Relaxed structures: I4/mcm Zr2Ni(101) on P-6m2 MoP(10-10)

3 cells of Zr2Ni(101) on 8 of MoP(10-10), with [010] along [1-210]; the film is strained by +2.1% and +0.1% in the plane and −1.1% along its normal. The learned potential PET-MAD placed the film on the substrate, for up to three pairs of terminations. DFT then relaxed up to 6 Å on each side of the interface, with the rest of the substrate held and the rest of the film rigid, and the same atoms of each slab alone.

The interface (40 Mo, 18 Ni, 40 P and 36 Zr atoms), relaxed in r2SCAN+rVV10:
134
Lattice="0 6.4584 0 -12.7198 -3.2292 0 0 0 38.4" pbc="T T F"
Mo -9.541 -0.002 7.189
Mo -6.361 -0.002 7.189
Mo -3.181 -0.002 7.189
Mo -9.541 3.227 7.189
Mo -6.361 3.227 7.189
Mo -3.181 3.227 7.189
Mo -0.001 3.227 7.189
Mo -0.001 6.456 7.189
P -11.131 -1.618 7.892
P -7.951 -1.618 7.892
P -11.131 1.611 7.892
P -7.951 1.611 7.892
P -4.771 1.611 7.892
P -1.591 1.611 7.892
P -4.771 4.84 7.892
P -1.591 4.84 7.892
Mo -9.541 -1.616 9.796
Mo -9.541 1.614 9.796
Mo -6.361 1.614 9.796
Mo -3.181 1.614 9.796
Mo -0.001 1.614 9.796
Mo -6.361 4.843 9.796
Mo -3.181 4.843 9.796
Mo -0.001 4.843 9.796
P -11.133 0 10.722
P -7.953 0.001 10.722
P -4.773 0 10.722
P -1.593 0.001 10.722
P -11.133 3.23 10.722
P -7.953 3.23 10.722
P -4.773 3.23 10.722
P -1.593 3.23 10.722
Mo -9.54 0 12.588
Mo -6.36 0 12.588
Mo -3.18 0 12.588
Mo 0 0 12.588
Mo -9.54 3.229 12.588
Mo -6.36 3.229 12.588
Mo -3.18 3.229 12.588
Mo 0 3.229 12.588
P -11.13 -1.615 13.52
P -7.95 -1.615 13.52
P -11.13 1.615 13.52
P -7.95 1.615 13.52
P -4.77 1.615 13.52
P -1.59 1.615 13.52
P -4.77 4.844 13.52
P -1.59 4.844 13.52
Mo -9.531 -1.61 15.375
Mo -6.355 -1.604 15.382
Mo -9.53 1.609 15.386
Mo -6.362 1.621 15.39
Mo -3.19 1.618 15.384
Mo -0.003 1.603 15.377
Mo -3.193 4.832 15.391
Mo -0.002 4.823 15.378
P -11.117 -0.017 16.298
P -7.933 -0.01 16.338
P -4.815 0.012 16.33
P -1.606 -0.016 16.258
P -11.118 3.222 16.258
P -4.774 3.219 16.346
P -1.608 3.215 16.32
P -7.911 3.253 16.319
Mo -12.707 -0.05 18.142
Mo -3.171 0.008 18.076
Mo -9.549 3.28 18.086
Mo -0.014 6.42 18.067
Mo -9.549 -0.084 18.152
Mo -6.359 0.018 18.211
Mo -3.177 3.18 18.201
Mo -6.356 3.252 18.172
P -11.108 1.631 19.05
P -8.103 1.629 19.04
P -1.556 1.525 19.141
P -1.526 4.763 19.129
P -11.17 -1.786 19.183
P -4.72 4.906 19.153
P -4.732 1.597 19.549
P -8.015 -1.518 19.609
Zr -2.635 -0.171 20.841
Ni -0.044 0.771 20.844
Ni -8.473 0.491 20.87
Zr -6.84 2.806 20.886
Zr -11.089 -0.025 20.965
Ni -4.243 3.764 20.963
Zr -10.126 2.994 21.126
Zr -1.594 3.09 21.241
Zr -5.855 -0.437 21.29
Zr -8.465 -1.458 22.649
Zr -4.213 1.801 22.682
Zr -12.708 1.996 22.732
Ni -1.657 0.895 23.024
Ni -5.884 3.977 23.035
Ni -10.109 0.825 23.093
Zr -11.833 -1.392 23.4
Zr -7.582 1.753 23.368
Zr -3.318 5.016 23.372
Zr -10.136 2.97 24.637
Zr -5.871 -0.31 24.674
Zr -1.644 2.992 24.695
Ni -11.803 0.818 25.02
Ni -3.33 0.799 25.005
Ni -7.559 4 25.008
Zr -9.224 -0.299 25.395
Zr -4.979 2.962 25.419
Zr -0.772 6.212 25.405
Zr -11.759 -1.401 26.679
Zr -7.519 1.828 26.679
Zr -3.279 5.057 26.679
Ni -4.958 0.768 27.024
Ni -9.198 3.997 27.024
Ni -0.718 3.997 27.024
Zr -6.65 -1.408 27.393
Zr -10.89 1.821 27.393
Zr -2.41 1.821 27.393
Zr -9.184 -0.276 28.721
Zr -4.944 2.953 28.721
Zr -0.705 6.183 28.721
Ni -10.808 -2.45 29.067
Ni -6.568 0.779 29.067
Ni -2.328 4.008 29.067
Zr -12.54 -0.277 29.405
Zr -4.061 -0.277 29.405
Zr -8.301 2.952 29.405
Zr -6.672 -1.398 30.655
Zr -10.912 1.831 30.655
Zr -2.432 1.831 30.655
Ni -12.599 -2.534 30.957
Ni -8.359 0.695 30.957
Ni -4.119 3.924 30.957
Zr -10.129 -1.472 31.264
Zr -5.889 1.757 31.264
Zr -1.649 4.986 31.264

The strained slab of I4/mcm Zr2Ni(101) alone (18 Ni and 36 Zr atoms), relaxed in r2SCAN+rVV10:
54
Lattice="0 6.4584 0 -12.7198 -3.2292 0 0 0 24" pbc="T T F"
Zr -10.779 -0.268 6.72
Zr -2.299 -0.266 6.721
Zr -6.539 2.961 6.721
Ni -12.627 -2.43 7.072
Ni -8.387 0.799 7.072
Ni -4.147 4.028 7.072
Zr -5.824 -0.352 7.368
Zr -10.064 2.878 7.368
Zr -1.585 2.879 7.368
Zr -8.438 -1.463 8.636
Zr -12.678 1.767 8.636
Zr -4.198 1.767 8.636
Ni -10.171 0.716 8.954
Ni -1.691 0.717 8.955
Ni -5.931 3.945 8.954
Zr -11.822 -1.439 9.299
Zr -7.582 1.79 9.298
Zr -3.342 5.02 9.298
Zr -5.895 -0.328 10.638
Zr -10.135 2.901 10.638
Zr -1.655 2.901 10.638
Ni -11.799 0.732 11.001
Ni -3.319 0.732 11.001
Ni -7.559 3.961 11.001
Zr -9.244 -0.325 11.36
Zr -5.004 2.904 11.359
Zr -0.764 6.134 11.359
Zr -11.763 -1.45 12.647
Zr -7.523 1.779 12.647
Zr -3.283 5.008 12.647
Ni -4.962 0.719 12.992
Ni -9.202 3.948 12.992
Ni -0.722 3.948 12.992
Zr -6.655 -1.457 13.361
Zr -10.895 1.772 13.361
Zr -2.415 1.772 13.361
Zr -9.189 -0.325 14.689
Zr -4.949 2.905 14.689
Zr -0.709 6.134 14.689
Ni -10.812 -2.499 15.035
Ni -6.572 0.73 15.035
Ni -2.332 3.959 15.035
Zr -12.545 -0.326 15.373
Zr -4.065 -0.326 15.373
Zr -8.305 2.903 15.373
Zr -6.676 -1.447 16.624
Zr -10.916 1.783 16.624
Zr -2.436 1.783 16.624
Ni -12.604 -2.583 16.926
Ni -8.364 0.646 16.926
Ni -4.124 3.876 16.926
Zr -10.133 -1.521 17.232
Zr -5.893 1.708 17.232
Zr -1.653 4.938 17.232
